Relaxed point defects in IrTeSn (P21/c)

Each is one defect in a periodic cell, named by the atoms that it adds and removes. Nearby atoms may have rearranged, and its site needn't be the most stable one. Unless it was free, the lattice is the bulk crystal's, which may come from another functional.

One Sn vacancy (Ir24Sn23Te24, net moment 0.2 μB), relaxed in r2SCAN+rVV10:
71
Lattice="1.0287 0 12.2515 9.4977 -6.5846 -6.0597 18.9953 0 -12.1195" pbc="T T T"
Te 22.186 -5.728 -14.041
Ir 21.421 -3.295 -13.358
Sn 20.242 -0.94 -12.81
Sn 24.454 -5.616 -11.387
Te 20.776 -4.093 -10.991
Ir 23.236 -3.287 -10.84
Ir 20.143 -6.446 -10.312
Sn 18.798 -2.291 -9.741
Sn 16.334 -4.259 -8.372
Sn 23.019 -4.25 -8.326
Te 12.692 -5.716 -7.956
Te 19.365 -5.714 -7.948
Te 26.037 -5.732 -7.866
Ir 15.14 -0.011 -7.84
Ir 11.933 -3.298 -7.27
Ir 18.602 -3.295 -7.242
Te 14.386 -2.441 -7.171
Te 21.063 -2.432 -7.124
Sn 10.755 -0.951 -6.74
Sn 17.411 -0.963 -6.707
Sn 14.927 -5.617 -5.317
Sn 21.598 -5.641 -5.29
Te 17.964 -4.157 -4.866
Te 24.626 -4.169 -4.83
Te 11.168 -3.972 -4.831
Ir 13.732 -3.291 -4.799
Ir 20.423 -3.293 -4.745
Ir 10.526 -6.55 -4.235
Ir 17.203 -6.577 -4.201
Ir 17.209 -0.004 -4.187
Te 13.035 -0.852 -4.119
Te 19.667 -0.862 -4.063
Sn 16.005 -2.341 -3.663
Sn 22.691 -2.32 -3.627
Sn 6.836 -4.267 -2.312
Sn 13.492 -4.24 -2.281
Sn 20.185 -4.258 -2.23
Te 9.86 -5.727 -1.852
Te 16.55 -5.728 -1.819
Ir 5.642 -0.007 -1.773
Ir 12.317 -0.003 -1.761
Ir 18.999 -0.008 -1.689
Ir 9.023 -3.352 -1.129
Ir 15.779 -3.307 -1.143
Te 4.884 -2.436 -1.106
Te 11.472 -2.438 -1.143
Te 18.236 -2.435 -1.018
Sn 7.898 -0.994 -0.666
Sn 14.557 -0.989 -0.616
Sn 12.129 -5.616 0.787
Sn 18.812 -5.624 0.835
Te 8.455 -4.16 1.206
Te 15.142 -4.162 1.236
Ir 10.919 -3.292 1.312
Ir 17.599 -3.294 1.365
Ir 14.417 -6.584 1.914
Te 3.48 -0.84 1.946
Ir 14.369 -0.011 1.901
Te 10.156 -0.874 1.994
Te 16.828 -0.863 2.03
Sn 6.509 -2.315 2.415
Sn 13.181 -2.345 2.453
Sn 10.693 -4.249 3.845
Ir 2.825 -0.002 4.326
Ir 9.509 -0.011 4.38
Ir 6.278 -3.3 4.914
Te 8.774 -2.446 5.11
Sn 5.104 -0.961 5.457
Sn 9.295 -5.609 6.891
Ir 8.026 -3.342 7.461
Te 7.406 -0.908 8.149
